Relaxed structures: amorphous Ta67Nb17La16 oxide

A learned potential made each cell by melting and quenching, and DFT then relaxed it at 0 K.

A cell of the glass, with its volume free (La5Nb5O70Ta20), relaxed in r2SCAN+rVV10:
100
Lattice="11.2661 0 0 0 11.2661 0 0 0 11.2661" pbc="T T T"
O 2.64 0.343 0.023
O 0.267 9.643 0.02
O 8.054 1.284 0.098
O 4.673 3.412 0.061
O 3.889 8.844 0.529
O 11.105 2.548 0.562
O 6.833 9.477 0.577
Ta 6.288 2.423 0.74
Ta 0.64 6.094 0.747
O 10.067 0.226 0.873
Ta 3.255 4.403 0.886
Ta 8.341 10.61 1.079
O 8.953 4.738 1.236
La 4.453 10.804 1.45
O 2.402 2.776 1.657
O 2.527 6.138 1.797
O 11.005 7.298 1.93
Ta 0.194 10.322 1.912
O 9.496 9.435 2.017
O 0.341 4.635 2.073
O 4.998 1.926 2.194
O 2.078 9.94 2.18
O 7.437 2.777 2.295
O 7.492 0.151 2.55
O 0.482 0.784 2.558
Nb 0.414 2.796 2.552
O 4.064 4.451 2.691
O 5.126 7.334 2.87
Ta 8.749 4.435 3.127
O 9.901 2.773 3.182
O 7.092 5.366 3.18
Nb 3.447 2.395 3.334
O 3.028 0.664 3.518
Ta 3.495 6.323 3.547
Ta 10.032 7.826 3.517
O 8.161 7.863 3.511
O 0.034 9.395 3.63
O 9.799 5.833 3.743
O 4.46 9.889 3.685
Nb 7.767 1.587 3.964
O 1.557 2.962 4.046
Ta 2.704 9.853 4.025
Ta 6.486 6.941 4.093
O 2.664 7.949 4.11
O 8.044 3.385 4.705
O 2.245 5.441 4.666
O 6.248 1.516 4.877
O 4.938 5.899 4.877
O 9.008 0.692 5.146
O 3.802 3.037 5.136
O 10.466 7.686 5.437
O 6.563 8.318 5.477
La 5.929 3.821 5.826
O 7.502 5.848 5.772
O 2.284 10.559 5.79
Ta 2.376 4.129 6.074
O 4.487 9.563 6.78
Ta 8.761 0.048 6.94
O 1.116 3.111 6.928
O 1.59 8.351 6.89
O 7.129 10.463 6.912
Ta 0.125 7.204 7.023
O 1.197 5.688 7.12
Nb 6.044 8.671 7.225
O 3.664 4.562 7.33
Ta 8.049 6.334 7.487
Ta 2.699 9.796 7.493
O 9.89 5.956 7.591
O 5.881 6.834 7.631
O 10.044 10.254 7.737
O 5.778 2.883 7.937
O 8.322 1.275 8.196
O 7.972 8.096 8.227
O 3.396 0.191 8.468
La 5.859 0.764 8.615
O 7.657 5.063 8.779
O 10.985 7.996 8.788
O 1.251 10.245 8.772
La 0.542 4.187 8.946
O 3.394 8.459 8.854
O 6.127 9.609 9.084
La 5.275 4.769 9.207
O 2.022 2.495 9.493
Ta 10.736 9.682 9.558
Nb 1.957 0.71 9.699
O 11.03 0.655 9.709
O 9.579 3.4 9.812
Ta 7.134 8.435 10.233
O 5.616 7.357 10.317
O 8.91 9.754 10.371
Ta 3.536 7.646 10.521
Ta 8.692 5.011 10.677
O 10.582 5.68 10.667
O 8.182 6.849 10.695
Ta 9.883 1.728 10.784
O 3.835 5.721 10.771
O 1.666 7.255 10.86
O 5.648 0.923 11.03
O 7.077 3.879 10.965
O 1.633 4.577 11.123

A cell of the glass, with its volume free (La5Nb5O70Ta20), relaxed in r2SCAN+rVV10:
100
Lattice="11.2383 0 0 0 11.2383 0 0 0 11.2383" pbc="T T T"
O 4.002 0.947 0.119
O 6.469 5.468 0.163
Ta 5.948 0.902 0.316
Ta 2.21 0.534 0.535
La 3.051 7.38 0.504
O 1.706 2.374 0.704
O 9.242 6.333 0.667
O 9.454 9.096 0.67
O 8.484 3.958 0.837
O 10.242 1.498 1.052
O 6.239 10.318 1.154
Ta 5.145 4.64 1.295
O 1.496 5.39 1.278
O 7.019 8.017 1.254
Ta 10.108 10.788 1.293
Nb 9.02 7.669 1.975
O 5.934 1.356 2.223
O 4.379 8.635 2.221
O 2.278 0.1 2.268
O 4.053 3.358 2.298
O 4.416 6.078 2.267
O 8.593 11.045 2.366
O 10.738 7.388 2.529
O 6.47 4.109 2.681
O 10.505 4.563 2.738
Ta 8.587 4.24 2.823
Ta 6.203 9.12 2.809
O 11.03 10.358 2.8
O 2.141 7.205 3.011
O 8.29 6.166 3.145
O 8.397 2.371 3.163
Ta 0.651 5.869 3.185
Nb 5.254 2.507 3.483
O 8.177 8.845 3.458
Ta 3.969 7.339 3.789
La 1.202 1.589 3.872
O 5.528 10.474 3.91
O 1.787 4.394 3.994
O 5.84 7.663 4.061
O 3.828 1.403 4.156
Nb 9.317 10.55 4.186
O 10.183 1.061 4.276
O 8.776 4.129 4.806
O 3.44 8.904 4.825
O 0.07 6.447 4.854
Ta 3.847 10.835 4.904
O 4.571 3.904 5.037
Ta 8.55 2.12 5.081
O 6.496 2.465 5.059
O 1.929 10.986 5.131
O 10.242 9.341 5.238
O 8.05 0.215 5.256
O 3.405 6.287 5.295
La 8.82 6.468 5.504
Ta 2.8 4.488 5.612
La 1.137 8.713 5.832
O 1.896 2.641 5.934
O 6.647 5.342 6.11
O 10.021 2.164 6.388
O 4.525 11.064 6.541
Ta 5.934 3.805 6.594
O 1.628 5.115 7.007
O 7.705 2.872 7.056
O 8.415 7.997 7.176
O 3.792 3.659 7.349
O 9.814 4.906 7.294
O 0.087 7.347 7.499
Ta 1.95 2.642 7.87
Ta 9.463 3.064 7.925
O 2.005 9.331 8.133
Nb 0.157 5.685 8.179
O 0.251 3.336 8.317
O 2.023 0.921 8.4
O 5.899 4.366 8.522
La 4.045 10.729 8.765
O 4.881 1.79 8.928
Ta 9.012 8.203 8.861
O 10.465 9.448 8.977
O 9.683 1.739 9.299
O 9.727 6.417 9.385
O 2.637 3.302 9.615
Ta 4.64 3.459 9.582
O 8.538 3.965 9.56
O 7.883 9.579 9.556
O 1.243 5.528 9.725
Ta 0.987 9.5 9.719
O 7.482 7.258 9.911
O 5.921 10.833 10.123
O 4.908 8.354 10.309
Ta 8.187 5.567 10.584
O 2.666 10.143 10.646
O 1.087 7.973 10.671
Nb 6.534 8.996 10.796
Ta 9.313 2.512 11.024
O 10.902 3.743 10.973
Ta 1.454 4.16 11.115
O 3.797 4.91 11.075
O 0.418 10.926 11.135
O 7.736 1.409 11.177
O 5.565 2.981 11.233

A cell of the glass, with its volume free (La5Nb5O70Ta20), relaxed in r2SCAN+rVV10:
100
Lattice="11.255 0 0 0 11.255 0 0 0 11.255" pbc="T T T"
O 8.936 9.467 0.199
O 0.6 10.824 0.381
O 0.532 7.874 0.487
O 1.026 2.162 0.552
O 7.097 7.466 0.565
Ta 4.581 3.747 0.689
O 3.245 10.118 0.83
Ta 2.114 0.631 0.879
O 6.426 3.265 0.92
O 1.396 5.161 0.996
Ta 7.159 9.538 0.992
O 10.46 3.986 1.093
Ta 8.33 3.516 1.156
O 3.85 1.924 1.471
O 8.126 5.269 1.746
O 5.432 9.035 1.785
O 3.241 7.29 1.978
O 4.004 4.539 2.219
O 7.665 10.955 2.168
O 8.603 2.394 2.557
Ta 7.256 6.728 2.64
Ta 3.762 9.152 2.586
O 1.932 0.82 2.697
Ta 0.246 4.833 2.657
O 7.724 8.612 2.778
O 10.174 9.207 3.048
O 1.742 9.418 3.026
O 5.546 6.329 3.094
O 10.891 6.504 3.088
O 4.079 10.898 3.243
Nb 3.954 1.507 3.466
O 1.909 4.704 3.51
Nb 3.426 6.012 3.53
Ta 8.674 10.236 3.673
O 10.105 0.374 3.759
O 5.555 2.608 3.757
O 10.571 3.62 3.772
Ta 0.494 8.224 3.759
O 8.213 6.354 4.149
Ta 9.455 2.139 4.336
O 1.93 7.062 4.258
O 4.182 8.353 4.283
O 7.844 0.865 4.676
La 1.119 0.151 4.812
O 2.802 1.934 4.768
O 5.099 0.651 5.12
O 4.108 5.893 5.277
O 8.102 9.542 5.301
Ta 6.466 2.109 5.356
O 8.202 3.176 5.369
O 0.299 9.115 5.367
O 10.746 1.85 5.749
Nb 4.556 7.654 6.039
O 5.876 3.888 6.138
O 2.94 10.288 6.131
La 7.951 5.525 6.165
O 6.356 7.196 6.406
O 5.539 9.482 6.536
Nb 4.468 11.09 6.743
O 0.736 3.718 7.036
O 8.899 7.613 7.019
Ta 7.55 8.816 7.066
O 5.995 1.484 7.172
O 0.595 6.748 7.269
O 0.639 0.2 7.385
O 3.39 7.719 7.381
Ta 0.03 1.922 7.628
La 1.231 8.993 7.604
O 3.285 1.122 7.681
O 9.598 4.966 7.783
O 3.509 3.744 7.96
Ta 5.395 3.837 7.98
Ta 0.297 5.181 8.083
O 7.949 10.348 8.07
O 7.33 3.347 8.295
O 9.636 2.061 8.417
O 5.709 5.551 8.553
O 4.944 10.696 8.7
O 6.982 7.891 8.939
La 7.134 0.819 9.199
Ta 3.158 2.242 9.157
O 1.201 2.438 9.229
Ta 8.779 3.964 9.291
O 10.934 9.173 9.354
O 5.108 2.606 9.602
O 1.545 5.321 9.575
O 2.613 9.173 9.633
O 10.654 4.327 9.828
O 7.85 5.294 10.202
Nb 6.305 6.763 10.165
Ta 4.162 9.968 10.262
O 3.223 0.661 10.396
O 4.804 8.096 10.434
O 8.613 2.623 10.716
O 2.948 3.53 10.799
La 2.641 6.94 10.948
Ta 0.875 3.853 10.986
O 6.146 10.544 10.974
O 4.914 5.443 11.074
Ta 10.829 9.308 11.139

A cell of the glass, with its volume free (La5Nb5O70Ta20), relaxed in r2SCAN+rVV10:
100
Lattice="11.3319 0 0 0 11.3319 0 0 0 11.3319" pbc="T T T"
Ta 3.374 5.925 0.129
O 3.401 11.25 0.1
O 8.983 0.468 0.158
O 10.856 2.474 0.299
Ta 7.052 8.539 0.325
Ta 3.066 9.37 0.437
O 5.478 9.721 0.354
Ta 5.179 0.409 0.488
O 4.71 2.249 0.571
O 3.745 7.595 0.856
La 7.17 5.225 1.011
O 8.781 9.11 1.039
O 7.695 2.86 1.09
O 4.802 4.849 1.104
O 2.014 2.26 1.205
O 2.339 4.985 1.501
Ta 3.55 3.37 1.566
La 11.133 7.793 1.578
Nb 9.353 10.841 1.696
O 9.143 6.286 1.85
O 6.564 7.547 1.772
O 11.097 10.315 1.906
O 2.544 9.585 2.256
O 5.518 0.379 2.359
O 9.68 1.24 2.661
O 4.008 2.683 3.221
O 8.207 10.423 3.233
O 11.19 5.808 3.395
O 7.136 5.578 3.494
La 0.96 0.362 3.557
O 10.01 8.054 3.604
O 9.197 4.146 3.701
Ta 8.997 6.174 3.695
O 4.746 8.277 3.81
O 2.215 7.446 3.9
Ta 4.965 1.127 4.062
Ta 9.659 2.421 4.124
O 3.359 11.222 4.085
O 6.73 1.819 4.337
O 0.125 2.405 4.344
Ta 3.094 9.227 4.303
Ta 5.933 6.914 4.379
O 7.761 7.773 4.407
O 4.77 5.302 4.612
Nb 1.246 6.015 4.552
Ta 8.963 9.378 4.605
O 10.379 10.72 4.818
O 1.372 9.702 5.042
O 2.241 4.482 5.072
O 5.535 0.013 5.525
O 8.961 1.597 5.686
O 4.171 2.312 5.659
O 9.316 5.933 5.685
Ta 3.941 4.157 5.866
Ta 7.216 0.833 6.027
O 7.886 10.203 6.032
O 0.524 6.499 6.136
O 10.272 8.593 6.105
O 3.768 9.113 6.075
O 5.989 7.047 6.176
O 0.847 0.589 6.422
Ta 0.021 10.274 6.609
O 6.64 2.365 7.045
Ta 10.096 6.918 7.041
O 5.049 4.836 7.322
La 2.73 1.269 7.55
O 2.914 3.749 7.638
O 8.547 7.956 7.768
O 2.949 7.456 7.948
Ta 4.272 9.116 7.928
O 9.843 10.494 7.852
O 7.151 0.219 7.997
O 1.105 9.463 7.986
O 4.105 10.902 8.122
O 6.099 8.841 8.178
Ta 8.07 9.797 8.222
O 9.213 5.579 8.33
La 6.778 6.308 8.284
O 0.04 6.928 8.579
Ta 6.594 1.99 8.931
O 4.591 2.144 8.96
Ta 4.283 4.06 9.014
Nb 1.677 7.963 9.162
O 6.26 3.903 9.424
O 8.414 2.314 9.452
O 1.462 1.554 9.57
O 3.47 8.922 9.77
O 0.406 4.287 9.886
Ta 10.33 5.536 9.894
O 4.518 5.829 9.856
O 7.897 9.623 10.012
O 1.869 6.506 10.447
O 6.404 0.778 10.458
O 3.006 3.873 10.586
O 7.124 7.009 10.576
Nb 1.206 2.791 10.813
O 9.142 4.464 10.905
O 10.381 6.996 10.968
O 1.365 8.972 11.071
Nb 8.976 2.418 11.251

A cell of the glass, with its volume free (La4Nb5O71Ta21), relaxed in r2SCAN+rVV10:
101
Lattice="11.1492 0 0 0 11.1492 0 0 0 11.1492" pbc="T T T"
O 0.271 4.066 0.035
O 5.09 4.576 0.245
O 4.698 7.301 0.18
O 2.301 0.128 0.531
O 2.282 2.628 0.505
La 6.839 6.507 0.581
O 8.021 1.707 0.655
Ta 3.694 5.925 0.807
O 0.597 9.187 0.754
O 6.093 11.135 0.877
O 9.172 4.096 1.13
Ta 2.609 9.406 1.139
O 9.64 10.813 1.414
O 2.373 7.373 1.67
O 7.034 8.657 1.739
Ta 1.089 3.104 1.938
O 2.19 4.9 1.864
O 4.356 9.496 1.869
O 10.748 1.981 2.009
Ta 8.828 1.492 2.343
O 10.568 6.467 2.386
O 4.655 5.758 2.508
O 8.061 6.239 2.541
Ta 6.139 10.072 2.484
La 9.376 8.476 2.658
Ta 9.309 4.919 2.884
O 2.117 10.197 2.887
O 7.47 0.352 2.959
Ta 1.279 6.252 2.983
O 8.264 3.159 3.15
O 0.205 4.407 3.208
O 2.16 2.294 3.262
O 0.845 7.999 3.824
O 10.549 10.119 4.09
O 7.409 9.261 4.189
O 5.086 10.444 4.204
Ta 4.593 5.55 4.398
O 6.128 4.613 4.512
O 2.456 6.032 4.46
O 4.922 7.566 4.466
Nb 1.362 9.687 4.454
O 9.434 1.47 4.555
O 9.072 4.971 4.791
O 3.558 3.862 4.972
O 9.247 7.475 4.979
O 1.199 0.55 5.114
Nb 2.471 2.33 5.157
Nb 4.777 9.157 5.446
Ta 10.361 0.254 5.55
O 2.897 9.123 5.532
La 7.573 3.157 5.576
Ta 8.18 8.776 5.814
O 0.123 6.051 6.225
O 3.745 1.472 6.269
O 1.242 3.154 6.252
O 4.645 5.992 6.414
O 0.327 9.578 6.395
O 8.911 10.405 6.371
O 6.665 1.124 6.474
Nb 9.517 5.901 6.459
O 6.457 8.249 6.518
O 9.66 3.79 6.843
O 7.414 5.528 6.908
La 2.285 5.673 6.95
O 4.93 10.329 7.123
O 10.739 1.112 7.244
O 8.994 7.667 7.372
Ta 5.206 1.378 7.51
O 5.533 3.233 7.598
Ta 6.031 6.568 7.628
Ta 10.986 2.881 7.791
O 1.674 7.593 8.073
Ta 0.906 9.221 8.109
O 2.506 10.28 8.229
O 4.608 7.916 8.269
O 1.011 4.347 8.499
O 9.694 5.648 8.661
Ta 4.523 9.629 8.926
O 5.328 5.452 8.978
O 1.449 1.987 9.147
O 4.13 0.607 9.171
O 10.497 8.711 9.178
O 7.211 7.274 9.253
O 9.916 2.835 9.353
Ta 9.091 7.379 9.379
O 6.349 1.795 9.456
O 3.757 3.25 9.558
O 6.205 10.091 9.612
Nb 5.57 3.744 9.675
O 0.557 10.679 9.656
Ta 2.294 0.418 9.833
O 8.861 11.068 9.966
Ta 1.91 3.772 10.137
O 7.517 4.221 10.136
Ta 9.402 4.345 10.441
O 2.644 5.503 10.38
O 3.241 9.423 10.418
Ta 7.161 0.463 10.54
O 9.241 6.227 10.937
Ta 10.253 10.01 10.962
O 9.008 8.58 11.097

A cell of the glass, with its volume free (La5Nb5O70Ta20), relaxed in r2SCAN+rVV10:
100
Lattice="11.144 0 0 0 11.144 0 0 0 11.144" pbc="T T T"
Ta 10.605 9.565 0.035
O 1.735 3.085 0.086
O 7.747 4.746 0.059
O 3.931 7.923 0.282
O 0.837 5.65 0.43
O 1.006 10.572 0.375
Ta 2.683 9.37 0.626
O 6.678 0.713 0.731
Ta 5.791 7.57 0.719
O 6.93 9.134 0.752
Nb 0.36 3.895 0.882
O 10.06 8.068 1.043
O 5.496 5.668 1.23
O 10.366 2.193 1.328
O 3.847 3.724 1.418
Ta 7.735 10.62 1.572
O 6.647 3.15 1.793
O 7.603 6.944 1.842
O 3.873 10.237 1.778
Nb 7.417 4.826 1.865
O 9.868 10.534 1.856
O 9.516 5.207 1.989
O 1.7 8.47 2.025
La 4.842 1.509 2.164
Ta 9.304 7.291 2.605
Ta 10.612 0.955 2.749
Ta 4.333 5.046 2.732
O 5.246 8.041 2.664
O 8.291 1.153 2.777
O 0.677 4.11 2.771
O 6.521 10.443 3.038
O 1.226 0.699 3.083
O 2.896 6.202 3.08
O 11.137 6.618 3.405
O 6.121 5.286 3.551
O 8.356 3.857 3.664
Ta 1.666 7.625 3.693
O 9.038 8.813 3.712
Ta 4.858 9.573 3.672
Ta 10.256 4.605 3.793
O 4.368 3.562 3.934
O 4.235 0.254 4.025
O 10.286 2.596 4.007
O 8.825 6.205 4.202
O 3.129 8.912 4.266
Nb 8.366 2.071 4.401
O 0.519 9.136 4.393
O 9.801 0.283 4.567
O 6.544 2.408 4.971
La 2.201 11.113 5.111
Ta 5.71 4.295 5.326
Ta 10.052 9.52 5.323
O 4.444 5.721 5.508
O 1.908 6.978 5.573
O 5.514 9.433 5.568
O 10.331 4.892 5.708
O 0.813 1.809 5.888
O 7.359 4.997 6.033
O 3.408 1.957 6.167
Nb 8.906 6.197 6.158
O 9.894 7.852 6.182
O 8.797 1.907 6.309
O 7.357 7.478 6.48
O 0.214 10.49 6.483
Ta 3.061 6.27 6.791
O 8.923 10.458 6.843
Ta 10.445 1.021 6.897
O 2.341 4.559 7.019
O 5.414 3.773 7.137
Ta 6.024 8.505 7.105
Ta 2.081 2.634 7.174
La 6.272 1.65 7.337
O 4.785 7.198 7.58
O 11.088 2.92 7.815
O 9.015 5.794 8.038
O 1.785 0.822 8.117
O 4.645 0.266 8.161
O 2.376 7.143 8.332
O 6.985 9.423 8.443
O 10.061 0.702 8.692
O 8.297 3.436 8.708
Nb 10.052 4.218 8.69
Ta 8.619 10.446 8.838
O 3.106 2.742 8.887
La 6.65 5.258 8.861
O 0.269 5.612 8.985
O 7.478 0.821 9.084
Ta 3.271 0.617 9.305
O 10.014 9.177 9.389
O 5.523 3.533 10.049
Ta 1.581 6.499 9.965
O 3.093 10.058 10.001
O 3.135 5.289 10.172
O 6.326 7.089 10.16
O 10.189 3.784 10.491
Ta 3.738 3.523 10.584
O 1.131 8.22 10.635
La 8.116 2.348 10.853
O 8.913 10.725 10.88
O 3.87 1.494 10.958
